Relaxed surfaces of NaN3 (R-3m)

Miller indices refer to the conventional cell with roughly a = 3.6 Å, c = 15.2 Å. A slab's termination, or an adsorbate's site, needn't be the most stable one. Unless it was free, the lattice is the bulk crystal's, which may come from another functional.

A (01-12) slab (15 N and 5 Na atoms), relaxed in r2SCAN:
20
Lattice="3.6096 0 0 0 5.4957 0 0 0 27.2798" pbc="T T F"
N 0 0.708 7.816
N 0 1.857 8.025
Na 1.805 4.621 8.081
N 0 3.015 8.238
N 1.805 4.864 10.56
N 1.805 0.506 10.841
Na 0 3.251 10.814
N 1.805 1.645 11.121
N 0 3.555 13.335
Na 1.805 1.94 13.64
N 0 4.687 13.64
N 0 0.324 13.944
N 1.805 2.234 16.159
N 1.805 3.373 16.439
Na 0 0.628 16.466
N 1.805 4.51 16.719
N 0 0.864 19.042
Na 1.805 4.754 19.199
N 0 2.022 19.255
N 0 3.171 19.464

A (11-20) slab (21 N and 7 Na atoms), relaxed in r2SCAN:
28
Lattice="5.4957 0 0 -2.3708 5.785 0 0 0 25.6487" pbc="T T F"
N 0.588 2.24 7.46
N 1.562 2.893 7.46
N 2.537 3.545 7.46
Na 0 0 7.593
Na -1.185 2.893 9.14
N 2.748 0 9.247
N 3.805 0.506 9.247
N -0.68 5.279 9.247
Na 0 0 11.044
N 0.482 2.433 11.01
N 1.562 2.893 11.01
N 2.642 3.352 11.01
N 2.748 0 12.824
N 3.831 0.449 12.824
Na -1.185 2.893 12.824
N -0.706 5.336 12.824
Na 0 0 14.605
N 0.482 2.433 14.639
N 1.562 2.893 14.638
N 2.642 3.352 14.639
N 2.748 0 16.402
N 3.805 0.506 16.402
N -0.68 5.279 16.402
Na -1.185 2.893 16.509
Na 0 0 18.056
N 0.588 2.24 18.188
N 1.562 2.893 18.188
N 2.537 3.545 18.188
